Relaxed point defects in Ag4Si3Be8O16 (P-3m1)

Each is one defect in a periodic cell, named by the atoms that it adds and removes. Nearby atoms may have rearranged, and its site needn't be the most stable one. Unless it was free, the lattice is the bulk crystal's, which may come from another functional.

One O vacancy (Ag16Be32O63Si12), relaxed in HSE06:
123
Lattice="0 0 10.6379 10.8914 0 0 -16.3371 9.4322 10.6379" pbc="T T T"
Be 5.495 1.554 2.631
Be 8.114 1.575 2.676
Be -0.342 1.394 2.762
Be 3.029 1.395 2.767
O 2.655 1.611 4.172
O 8.162 1.562 4.192
O -0.018 1.574 4.283
O 5.447 1.557 4.305
Si -5.439 3.145 4.918
Si -0.026 3.159 4.899
Si 5.447 -0.001 5.333
Si -2.727 4.719 5.324
Si -8.138 4.724 5.357
Si 2.7 1.585 5.724
Si 8.168 1.57 5.731
O 1.336 0.773 6.305
O 4.079 0.789 6.312
O 6.795 0.779 6.34
O 9.541 0.773 6.327
O -2.727 3.157 6.327
O 2.722 3.172 6.305
O -9.513 5.5 6.327
O -6.808 5.5 6.341
O -4.07 5.494 6.335
O -1.374 5.5 6.327
O -5.436 3.149 6.449
O -0.014 3.152 6.424
Be -1.342 0.781 8.017
Be 1.347 0.822 8.04
Be 4.085 0.786 8.011
Be 6.793 0.78 8.023
Be 0.048 3.117 7.959
Be 2.684 3.139 8.04
Be 5.438 3.14 7.97
Be -2.714 3.155 8.012
Be -6.822 5.491 8.028
Be -4.069 5.493 8.024
Be -1.367 5.488 8.012
Be 1.375 5.488 8.017
O 1.379 2.348 8.446
O 2.724 0.011 8.486
O 5.441 0.003 8.477
O 8.167 0.014 8.52
O -1.376 2.349 8.48
O -4.072 2.352 8.508
O 4.076 2.351 8.486
O -8.166 4.72 8.459
O -5.443 4.73 8.517
O -2.72 4.715 8.478
O 0.001 4.733 8.48
O -9.543 7.068 8.52
O -6.794 7.067 8.518
O -4.095 7.065 8.517
O -1.349 7.066 8.508
Ag 5.436 0.006 10.634
Ag 8.18 0.006 10.643
Ag 0.033 0.061 10.625
Ag 2.695 0.053 10.622
Ag -4.084 2.359 10.626
Ag -1.302 2.358 10.607
Ag 4.024 2.355 10.622
Ag -5.46 4.709 10.638
Ag -2.714 4.711 10.628
Ag 0.029 4.665 10.607
Ag 2.687 4.657 10.625
Ag -12.253 7.074 10.626
Ag -9.529 7.061 10.643
Ag -6.807 7.074 10.636
Ag -4.086 7.09 10.638
Ag 1.36 2.359 11.362
O -4.094 2.37 12.758
O -1.39 2.373 12.793
O 4.139 2.355 12.81
O -5.454 4.702 12.763
O -2.735 4.723 12.783
O -0.028 4.734 12.793
O -8.161 4.753 12.849
O -9.517 7.083 12.775
O -6.814 7.078 12.764
O -4.076 7.089 12.763
O -1.377 7.077 12.758
O -13.584 9.386 12.81
O -10.883 9.427 12.801
O -8.169 9.417 12.775
O -5.474 9.407 12.849
Be -6.821 3.943 13.291
Be -4.08 3.947 13.258
Be -1.4 3.953 13.273
Be -10.921 6.334 13.314
Be -8.141 6.311 13.278
Be -5.441 6.285 13.308
Be -2.735 6.276 13.258
Be -12.213 8.612 13.269
Be -6.813 8.611 13.278
Be -9.538 8.651 13.272
Be -4.102 8.652 13.291
Be 1.345 4.315 13.399
O -10.886 6.298 14.83
O -5.443 6.286 14.827
O -4.075 3.936 14.933
O -1.393 3.948 14.933
O 1.351 3.944 14.921
O -2.724 6.278 14.933
O -12.239 8.653 14.943
O -9.541 8.652 14.949
O -6.81 3.94 14.951
O -8.163 6.286 14.954
O -6.802 8.643 14.954
O -4.095 8.644 14.951
Si -8.174 7.863 15.573
Si -2.72 7.854 15.556
Si -5.437 9.402 15.995
Si -10.89 6.29 16.369
Si -5.438 6.283 16.363
O -10.892 7.874 16.978
O -5.444 7.862 16.979
O -2.722 7.849 17.087
O -8.171 7.862 17.105
Be -13.614 7.869 18.607
Be -8.169 7.861 18.624
Be -10.893 7.876 18.661
Be -5.443 7.878 18.666
O -5.448 9.428 19.097
